Relaxed surfaces of ScNiSb (F-43m)

Miller indices refer to the conventional cell with roughly a = 6.1 Å. A slab's termination, or an adsorbate's site, needn't be the most stable one. Unless it was free, the lattice is the bulk crystal's, which may come from another functional.

A (100) slab (10 Ni, 10 Sb and 10 Sc atoms), relaxed in r2SCAN:
30
Lattice="6.0771 0 0 0 6.0771 0 0 0 30.0928" pbc="T T F"
Ni 1.519 4.558 7.812
Sb 3.082 0.043 8.906
Sb 6.034 2.995 8.906
Sc 6.063 0.014 9.021
Sc 3.053 3.024 9.021
Ni 1.519 1.519 10.515
Ni 4.558 4.558 10.515
Sb 6.073 0.004 12.02
Sc 0.006 3.045 11.989
Sb 3.042 3.035 12.02
Sc 3.033 6.071 11.989
Ni 4.558 1.519 13.525
Ni 1.519 4.558 13.526
Sc 0.001 0 15.046
Sb 3.039 0 15.046
Sc 3.038 3.039 15.046
Sb 6.076 3.039 15.046
Ni 1.519 1.519 16.567
Ni 4.558 4.558 16.567
Sc 3.033 0.006 18.104
Sc 0.006 3.032 18.104
Sb 3.042 3.042 18.073
Sb 6.073 6.073 18.073
Ni 4.558 1.519 19.578
Ni 1.519 4.558 19.578
Sc 3.053 3.053 21.072
Sc 6.063 6.063 21.072
Sb 6.034 3.082 21.187
Sb 3.082 6.034 21.187
Ni 1.519 1.519 22.28

A (100) slab (5 Ni, 5 Sb and 5 Sc atoms), relaxed in r2SCAN with the first 6 atoms held:
15
Lattice="4.2972 0 0 0 4.2972 0 0 0 28.5735" pbc="T T F"
Sc 0 0 12.008
Sb 2.149 2.149 12.008
Ni 0 2.149 13.527
Sb 0 0 15.046
Sc 2.149 2.149 15.046
Ni 2.149 0 16.566
Ni 0 2.149 7.728
Sb 0 0 8.903
Sc 2.149 2.149 9.021
Ni 2.149 0 10.516
Sc 0 0 18.098
Sb 2.149 2.149 18.071
Ni 0 2.149 19.579
Sc 2.149 2.149 21.068
Sb 0 0 21.172

A (110) slab (7 Ni, 7 Sb and 7 Sc atoms), relaxed in r2SCAN:
21
Lattice="4.2972 0 0 0 6.0771 0 0 0 27.7915" pbc="T T F"
Sb 0 3.078 7.324
Sc 0 0.045 7.537
Ni 2.149 1.571 7.642
Sc 2.149 3.017 9.573
Ni 0 4.585 9.611
Sb 2.149 6.039 9.605
Sb 0 3.019 11.743
Ni 2.149 1.49 11.754
Sc 0 6.061 11.75
Sc 2.149 3.01 13.896
Ni 0 4.537 13.896
Sb 2.149 6.047 13.896
Ni 2.149 1.49 16.037
Sb 0 3.019 16.049
Sc 0 6.061 16.041
Sc 2.149 3.017 18.218
Ni 0 4.585 18.181
Sb 2.149 6.039 18.186
Ni 2.149 1.571 20.15
Sc 0 0.045 20.255
Sb 0 3.078 20.467

A (111) slab (4 Ni, 4 Sb and 4 Sc atoms), relaxed in r2SCAN with the first 6 atoms held:
12
Lattice="4.2972 0 0 -2.1486 3.7215 0 0 0 27.1802" pbc="T T F"
Sb 2.149 1.24 10.959
Ni 0 0 11.836
Sc 0 2.481 12.713
Sb 0 0 14.467
Ni 0 2.481 15.344
Sc 2.149 1.24 16.222
Sb 0 2.481 7.595
Ni 2.149 1.24 8.323
Sc 0 0 9.182
Sb 0 2.481 17.994
Ni 2.149 1.24 18.841
Sc 0 0 19.694

A (331) slab (10 Ni, 10 Sb and 10 Sc atoms), relaxed in r2SCAN with the first 12 atoms held:
30
Lattice="4.2972 0 0 2.1486 9.3655 0 0 0 28.1448" pbc="T T F"
Sb 4.297 3.943 11.633
Ni 2.149 2.465 11.981
Sc 4.297 0.986 12.33
Sb 2.149 7.394 13.027
Ni 4.297 5.915 13.375
Sc 2.149 4.436 13.724
Sb 2.149 1.479 14.421
Ni 0 0 14.769
Sc 4.297 7.887 15.118
Sb 4.297 4.929 15.815
Ni 2.149 3.45 16.164
Sc 4.297 1.972 16.512
Sb 4.297 2.825 7.517
Ni 2.149 1.549 7.981
Sc 2.149 9.306 8.228
Sb 2.149 6.424 8.73
Ni 4.297 4.914 9.158
Sc 2.149 3.523 9.528
Sb 2.149 0.479 10.272
Ni 2.149 8.395 10.594
Sc 4.297 6.861 10.87
Sb 2.149 8.381 17.247
Ni 4.297 6.935 17.557
Sc 2.149 5.421 17.911
Sb 2.149 2.395 18.585
Ni 4.297 0.996 18.931
Sc 4.297 8.83 19.381
Ni 2.149 4.414 20.13
Sb 4.297 5.939 20.11
Sc 4.297 3.012 20.495

A (210) slab (20 Ni, 20 Sb and 20 Sc atoms), relaxed in r2SCAN:
60
Lattice="6.0771 0 0 0 13.5888 0 0 0 28.4888" pbc="T T F"
Ni 4.5 1.831 7.729
Sb 5.954 6.769 8.047
Sb 2.917 13.477 7.957
Sc 6.012 0.053 8.261
Sc 2.901 6.959 8.305
Ni 1.481 4.882 8.981
Ni 4.514 11.617 8.976
Sb 0.036 2.8 9.399
Sc 3.042 2.658 9.524
Sc 0.049 9.418 9.474
Sb 3.071 9.562 9.464
Ni 1.501 0.681 10.191
Ni 4.544 7.495 10.224
Sc 0.029 5.468 10.838
Sb 0.052 12.191 10.846
Sc 3.073 12.255 10.831
Sb 3.09 5.43 10.854
Ni 4.576 3.398 11.524
Ni 1.53 10.188 11.537
Sc 0.016 1.368 12.17
Sb 3.062 1.358 12.211
Sb 0.024 8.16 12.222
Sc 3.058 8.166 12.216
Ni 1.553 6.12 12.893
Ni 4.592 12.908 12.883
Sb 0.034 4.077 13.556
Sc 3.069 4.078 13.563
Sc 0.03 10.871 13.572
Sb 3.07 10.872 13.572
Ni 1.545 2.034 14.232
Ni 4.583 8.837 14.257
Sb 0.032 -0.001 14.917
Sc 3.069 0 14.917
Sc 0.031 6.793 14.926
Sb 3.072 6.794 14.933
Ni 4.592 4.751 15.595
Ni 1.553 11.552 15.606
Sc 0.019 2.705 16.273
Sb 3.063 2.711 16.267
Sb 0.023 9.513 16.278
Sc 3.055 9.503 16.319
Ni 4.568 0.683 16.952
Ni 1.537 7.473 16.965
Sb 0.051 5.441 17.635
Sb 3.09 12.269 17.642
Sc 3.067 5.403 17.651
Sc 0.035 12.205 17.658
Ni 1.505 3.376 18.264
Ni 4.54 10.19 18.298
Sb 0.033 1.309 19.025
Sc 3.087 1.453 19.015
Sc 0.004 8.213 18.965
Sb 3.075 8.072 19.09
Ni 4.52 5.989 19.508
Ni 1.475 12.843 19.513
Sc 5.94 3.912 20.184
Sc 2.973 10.818 20.228
Sb 2.915 4.102 20.442
Sb 5.956 10.983 20.532
Ni 1.461 9.04 20.76
